Relaxed structures from a DFT study of Ge on Ga's site at the I2 stacking fault on (0001) in GaN (P63mc)

They can include metastable forms and reference structures, such as a clean host or a free molecule. Learned potentials proposed many of the starting structures, and made any amorphous part.

A guest at one site (Ga119GeN120, charge +1), relaxed in r2SCAN:
240
Lattice="9.551 -5.5143 0 0 11.0286 0 -1.5918 -0.9191 25.9299" pbc="T T T"
Ga 7.954 -2.755 0.002
Ga 3.183 -0.02 -0.001
Ga 6.371 -0.002 0.006
Ga 9.547 0.003 0.002
Ga 1.573 2.768 -0.001
Ga 4.793 2.768 -0.001
Ga 7.962 2.759 0.002
Ga 3.183 5.519 0.006
Ga 6.37 5.518 0.002
Ga 9.546 5.512 0.006
Ga 1.59 8.268 0.002
Ga 4.776 8.268 0.002
N 4.775 -2.755 1.945
N 7.96 -2.757 1.945
N -0.001 0 1.946
N 3.183 0.007 1.934
N 6.367 0 1.946
N 1.597 2.754 1.934
N 4.769 2.754 1.934
N 7.957 2.757 1.945
N 0 5.514 1.945
N 3.183 5.515 1.946
N 6.366 5.514 1.945
N 1.591 8.273 1.945
Ga 6.367 -3.676 2.596
Ga 1.59 -0.918 2.594
Ga 4.776 -0.918 2.594
Ga 7.96 -0.919 2.596
Ga -0.001 1.838 2.594
Ga 3.183 1.839 2.599
Ga 6.367 1.838 2.594
Ga 1.592 4.596 2.594
Ga 4.774 4.596 2.594
Ga 7.957 4.595 2.596
Ga -0.001 7.353 2.596
Ga 3.183 7.354 2.596
N 6.367 -3.676 4.54
N 1.593 -0.918 4.537
N 4.773 -0.918 4.537
N 7.958 -0.919 4.54
N 0.001 1.839 4.537
N 3.183 1.839 4.539
N 6.365 1.839 4.537
N 1.591 4.594 4.537
N 4.775 4.594 4.537
N 7.959 4.596 4.54
N -0.001 7.353 4.54
N 3.183 7.353 4.54
Ga 4.775 -2.757 5.187
Ga 7.959 -2.757 5.187
Ga 0 0.001 5.186
Ga 3.183 0 5.188
Ga 6.366 0.001 5.186
Ga 1.591 2.758 5.188
Ga 4.775 2.758 5.188
Ga 7.958 2.758 5.187
Ga 0 5.514 5.187
Ga 3.183 5.514 5.186
Ga 6.367 5.514 5.187
Ga 1.591 8.272 5.187
N 4.775 -2.756 7.134
N 7.959 -2.757 7.134
N 0 0 7.133
N 3.183 0.001 7.134
N 6.367 0 7.133
N 1.592 2.757 7.134
N 4.775 2.757 7.134
N 7.958 2.757 7.134
N 0 5.514 7.134
N 3.183 5.514 7.133
N 6.366 5.514 7.134
N 1.591 8.272 7.134
Ga 6.367 -3.676 7.778
Ga 1.591 -0.919 7.778
Ga 4.775 -0.919 7.778
Ga 7.959 -0.919 7.777
Ga 0 1.838 7.778
Ga 3.183 1.838 7.779
Ga 6.367 1.838 7.778
Ga 1.592 4.596 7.778
Ga 4.775 4.596 7.778
Ga 7.959 4.595 7.777
Ga 0 7.353 7.778
Ga 3.183 7.353 7.777
N 6.367 -3.676 9.728
N 1.592 -0.919 9.728
N 4.775 -0.919 9.728
N 7.959 -0.919 9.728
N 0 1.838 9.728
N 3.183 1.838 9.729
N 6.367 1.838 9.728
N 1.592 4.595 9.728
N 4.775 4.595 9.728
N 7.959 4.595 9.728
N 0 7.353 9.728
N 3.183 7.353 9.728
Ga 4.775 -2.757 10.367
Ga 7.959 -2.757 10.367
Ga 0 0 10.367
Ga 3.183 0 10.367
Ga 6.367 0 10.367
Ga 1.591 2.757 10.367
Ga 4.775 2.757 10.367
Ga 7.959 2.757 10.367
Ga 0 5.515 10.367
Ga 3.183 5.515 10.367
Ga 6.367 5.514 10.367
Ga 1.592 8.271 10.367
N 4.775 -2.757 12.322
N 7.959 -2.757 12.322
N 0 0 12.322
N 3.183 0 12.322
N 6.367 0 12.322
N 1.592 2.757 12.322
N 4.775 2.757 12.323
N 7.959 2.757 12.322
N 0 5.514 12.322
N 3.183 5.514 12.322
N 6.367 5.514 12.322
N 1.592 8.271 12.322
Ga 7.959 -4.595 12.959
Ga 3.184 -1.838 12.959
Ga 6.367 -1.838 12.96
Ga 1.592 0.919 12.96
Ga 4.776 0.919 12.959
Ga 7.959 0.919 12.96
Ga 0 3.676 12.959
Ga 3.183 3.676 12.959
Ga 6.367 3.676 12.96
Ga 1.592 6.433 12.96
Ga 4.775 6.433 12.96
Ga 0 9.19 12.959
N 7.959 -4.596 14.918
N 3.184 -1.838 14.918
N 6.367 -1.838 14.919
N 1.592 0.919 14.919
N 4.776 0.919 14.918
N 7.959 0.919 14.918
N 0 3.676 14.918
N 3.183 3.676 14.918
N 6.367 3.676 14.919
N 1.592 6.433 14.919
N 4.775 6.433 14.918
N -0.001 9.19 14.918
Ga 6.367 -3.677 15.554
Ga 1.592 -0.92 15.552
Ga 4.775 -0.919 15.554
Ga 7.959 -0.919 15.554
Ga -0.001 1.839 15.552
Ga 3.184 1.839 15.552
Ga 6.367 1.838 15.554
Ga 1.592 4.595 15.554
Ga 4.775 4.595 15.554
Ga 7.959 4.595 15.554
Ga 0 7.352 15.554
Ga 3.184 7.352 15.554
N 6.367 -3.677 17.513
N 1.592 -0.92 17.512
N 4.775 -0.919 17.514
N 7.96 -0.919 17.513
N -0.001 1.839 17.512
N 3.184 1.839 17.512
N 6.367 1.837 17.513
N 1.592 4.595 17.514
N 4.774 4.595 17.513
N 7.959 4.595 17.514
N -0.001 7.353 17.513
N 3.184 7.353 17.513
Ga 7.958 -4.595 18.142
Ga 3.184 -1.839 18.142
Ga 6.368 -1.838 18.142
Ga 1.592 0.919 18.129
Ga 4.776 0.919 18.142
Ga 7.959 0.919 18.143
Ga -0.001 3.677 18.142
Ga 3.184 3.677 18.142
Ga 6.367 3.676 18.142
Ga 1.592 6.434 18.142
Ga 4.775 6.433 18.143
Ga -0.001 9.19 18.142
N 7.962 -4.594 20.108
N 3.18 -1.836 20.108
N 6.367 -1.838 20.101
N 1.591 0.919 20.095
N 4.771 0.92 20.108
N 7.959 0.919 20.104
N 0 3.673 20.108
N 3.183 3.673 20.108
N 6.367 3.677 20.101
N 1.591 6.433 20.101
N 4.775 6.433 20.104
N 0.002 9.193 20.108
Ga 6.366 -3.675 20.733
Ga 1.591 -0.914 20.712
Ga 4.778 -0.92 20.733
Ga 7.957 -0.919 20.733
Ga 0.003 1.836 20.712
Ga 3.179 1.836 20.712
Ga 6.368 1.839 20.733
Ga 1.591 4.598 20.733
Ga 4.776 4.595 20.733
Ga 7.956 4.594 20.733
Ga 0 7.351 20.733
Ga 3.182 7.351 20.733
N 6.378 -3.678 22.69
N 1.591 -0.856 22.71
N 4.778 -0.92 22.69
N 7.966 -0.927 22.69
N 0.053 1.807 22.71
N 3.129 1.807 22.71
N 6.355 1.836 22.69
N 1.591 4.599 22.69
N 4.767 4.587 22.69
N 7.955 4.594 22.69
N 0.003 7.364 22.69
N 3.179 7.364 22.69
Ga 7.946 -4.611 23.341
Ga 3.203 -1.841 23.341
Ga 6.372 -1.841 23.336
Ge 1.591 0.919 23.331
Ga 4.787 0.904 23.342
Ga 7.958 0.919 23.332
Ga 0.007 3.695 23.341
Ga 3.175 3.695 23.342
Ga 6.361 3.673 23.336
Ga 1.591 6.44 23.336
Ga 4.775 6.434 23.332
Ga -0.021 9.188 23.341
N 1.591 0.92 25.216
N 7.959 -4.596 25.282
N 3.184 -1.836 25.282
N 6.367 -1.838 25.282
N 4.774 0.918 25.282
N 7.958 0.92 25.279
N 0.001 3.677 25.282
N 3.181 3.677 25.282
N 6.366 3.676 25.282
N 1.591 6.434 25.282
N 4.775 6.434 25.279
N -0.002 9.193 25.282

A guest at one site (Ga119GeN120, charge +1), relaxed in r2SCAN:
240
Lattice="9.551 -5.5143 0 0 11.0286 0 -1.5918 -0.9191 25.9299" pbc="T T T"
Ga 4.77 -2.754 -0.002
Ga 7.939 -2.754 0.004
Ga 3.196 0.016 0.004
Ga 7.967 2.739 0.004
Ga 1.612 2.76 0.004
Ga 4.781 2.76 -0.002
Ga 0 5.508 -0.002
Ga 6.355 5.53 0.004
Ga 1.584 8.253 0.004
N 4.775 -2.757 1.945
N 7.958 -2.759 1.944
N 0 0 1.878
N 3.183 0.002 1.944
N 6.368 0 1.941
N 1.593 2.756 1.944
N 4.776 2.757 1.945
N 7.961 2.757 1.944
N 0 5.514 1.945
N 3.184 5.514 1.941
N 6.368 5.516 1.944
N 1.59 8.271 1.944
Ga 6.363 -3.674 2.598
Ga 1.61 -0.929 2.591
Ga 4.78 -0.92 2.594
Ga 7.958 -0.915 2.594
Ga 3.188 1.841 2.598
Ga 6.365 1.835 2.594
Ga 0 1.859 2.591
Ga 1.593 4.599 2.594
Ga 4.772 4.594 2.594
Ga 7.941 4.585 2.591
Ga 0 7.348 2.598
Ga 3.187 7.35 2.594
N 6.367 -3.676 4.539
N 1.586 -0.916 4.526
N 4.775 -0.918 4.537
N 7.959 -0.92 4.537
N 0 1.832 4.526
N 3.184 1.839 4.539
N 6.369 1.839 4.537
N 1.592 4.594 4.537
N 4.777 4.596 4.537
N 7.965 4.599 4.526
N 0 7.352 4.539
N 3.183 7.353 4.537
Ga 4.774 -2.756 5.188
Ga 7.958 -2.757 5.186
Ga 0 0 5.191
Ga 3.184 0.001 5.186
Ga 6.368 0 5.188
Ga 1.593 2.757 5.186
Ga 4.777 2.758 5.188
Ga 7.96 2.757 5.186
Ga 0 5.513 5.188
Ga 3.184 5.514 5.188
Ga 6.367 5.515 5.186
Ga 1.591 8.271 5.186
N 4.776 -2.757 7.132
N 7.961 -2.758 7.13
N 0 0 7.131
N 3.182 -0.001 7.13
N 6.368 0 7.132
N 1.591 2.756 7.13
N 4.775 2.757 7.132
N 7.959 2.759 7.13
N 0 5.515 7.132
N 3.184 5.514 7.132
N 6.369 5.514 7.13
N 1.592 8.273 7.13
Ga 6.368 -3.676 7.778
Ga 1.592 -0.919 7.781
Ga 4.775 -0.919 7.779
Ga 7.96 -0.919 7.779
Ga 0 1.839 7.781
Ga 3.183 1.838 7.778
Ga 6.368 1.838 7.779
Ga 1.592 4.595 7.779
Ga 4.776 4.595 7.779
Ga 7.959 4.595 7.781
Ga 0 7.353 7.778
Ga 3.184 7.353 7.779
N 6.368 -3.676 9.726
N 1.592 -0.919 9.727
N 4.775 -0.919 9.726
N 7.959 -0.919 9.726
N 0 1.838 9.727
N 3.184 1.838 9.726
N 6.368 1.838 9.726
N 1.592 4.595 9.726
N 4.776 4.596 9.726
N 7.96 4.596 9.727
N 0 7.353 9.726
N 3.183 7.353 9.726
Ga 4.776 -2.757 10.368
Ga 7.959 -2.757 10.369
Ga 0 0 10.37
Ga 3.184 0 10.369
Ga 6.368 0 10.368
Ga 1.592 2.757 10.369
Ga 4.776 2.757 10.368
Ga 7.96 2.757 10.369
Ga 0 5.514 10.368
Ga 3.184 5.514 10.368
Ga 6.367 5.515 10.369
Ga 1.592 8.271 10.369
N 4.776 -2.757 12.321
N 7.959 -2.757 12.321
N 0 0 12.322
N 3.184 0 12.321
N 6.368 0 12.321
N 1.592 2.757 12.321
N 4.776 2.757 12.321
N 7.959 2.757 12.321
N 0 5.514 12.321
N 3.184 5.514 12.321
N 6.368 5.515 12.321
N 1.592 8.272 12.321
Ga 7.959 -4.595 12.963
Ga 3.184 -1.838 12.962
Ga 6.367 -1.838 12.962
Ga 1.592 0.919 12.962
Ga 4.776 0.919 12.962
Ga 7.959 0.919 12.962
Ga 0 3.676 12.962
Ga 3.184 3.676 12.962
Ga 6.367 3.676 12.962
Ga 1.592 6.433 12.962
Ga 4.776 6.434 12.962
Ga 0 9.191 12.963
N 7.959 -4.595 14.918
N 3.184 -1.838 14.917
N 6.367 -1.838 14.917
N 1.592 0.919 14.918
N 4.776 0.919 14.917
N 7.959 0.919 14.917
N 0 3.676 14.917
N 3.184 3.676 14.917
N 6.367 3.676 14.917
N 1.592 6.433 14.917
N 4.775 6.434 14.917
N 0 9.191 14.918
Ga 6.367 -3.676 15.556
Ga 1.592 -0.919 15.556
Ga 4.776 -0.919 15.556
Ga 7.959 -0.919 15.556
Ga 0 1.838 15.556
Ga 3.184 1.838 15.557
Ga 6.367 1.838 15.556
Ga 1.592 4.595 15.556
Ga 4.775 4.596 15.556
Ga 7.959 4.595 15.556
Ga 0 7.352 15.556
Ga 3.184 7.353 15.556
N 6.367 -3.676 17.512
N 1.592 -0.919 17.512
N 4.776 -0.919 17.513
N 7.959 -0.919 17.513
N 0 1.838 17.512
N 3.184 1.838 17.513
N 6.368 1.838 17.512
N 1.592 4.595 17.513
N 4.775 4.596 17.512
N 7.959 4.595 17.513
N 0 7.352 17.512
N 3.184 7.353 17.513
Ga 7.959 -4.594 18.143
Ga 3.184 -1.838 18.145
Ga 6.367 -1.838 18.145
Ga 1.592 0.919 18.145
Ga 4.776 0.919 18.145
Ga 7.959 0.919 18.145
Ga 0 3.676 18.145
Ga 3.184 3.677 18.145
Ga 6.366 3.676 18.143
Ga 1.592 6.433 18.145
Ga 4.776 6.433 18.145
Ga 0.001 9.19 18.143
N 7.959 -4.594 20.104
N 3.183 -1.837 20.105
N 6.367 -1.839 20.105
N 1.592 0.919 20.106
N 4.776 0.919 20.105
N 7.959 0.92 20.106
N 0 3.676 20.105
N 3.184 3.677 20.105
N 6.366 3.676 20.104
N 1.591 6.433 20.105
N 4.776 6.433 20.106
N 0.001 9.19 20.104
Ga 6.367 -3.676 20.733
Ga 1.593 -0.919 20.733
Ga 4.776 -0.919 20.735
Ga 7.959 -0.92 20.734
Ga 0.001 1.839 20.733
Ga 3.184 1.839 20.734
Ga 6.367 1.838 20.733
Ga 1.592 4.595 20.735
Ga 4.775 4.595 20.734
Ga 7.959 4.595 20.72
Ga 0 7.352 20.733
Ga 3.183 7.353 20.734
N 6.37 -3.679 22.7
N 1.588 -0.92 22.7
N 4.776 -0.919 22.695
N 7.959 -0.919 22.693
N -0.003 1.836 22.7
N 3.183 1.838 22.693
N 6.368 1.842 22.7
N 1.592 4.595 22.695
N 4.779 4.594 22.7
N 7.959 4.595 22.687
N -0.001 7.356 22.7
N 3.184 7.352 22.693
Ga 7.959 -4.6 23.304
Ga 3.185 -1.839 23.325
Ga 6.368 -1.837 23.325
Ga 1.595 0.921 23.325
Ga 4.774 0.919 23.325
Ga 7.959 0.916 23.325
Ga -0.001 3.678 23.325
Ga 3.183 3.675 23.325
Ga 6.371 3.679 23.304
Ga 1.593 6.433 23.325
Ga 4.773 6.435 23.325
Ga -0.004 9.193 23.304
N 7.959 -4.658 25.302
N 3.172 -1.836 25.282
N 6.371 -1.849 25.282
N 1.595 0.921 25.282
N 4.784 0.928 25.282
N 7.959 0.916 25.282
N -0.003 3.665 25.282
N 3.195 3.679 25.282
N 6.422 3.708 25.302
N 1.584 6.442 25.282
N 4.773 6.435 25.282
N -0.054 9.222 25.302
Ge -1.592 -0.919 25.923
Ga 4.776 -0.919 25.924
Ga 1.592 4.595 25.924
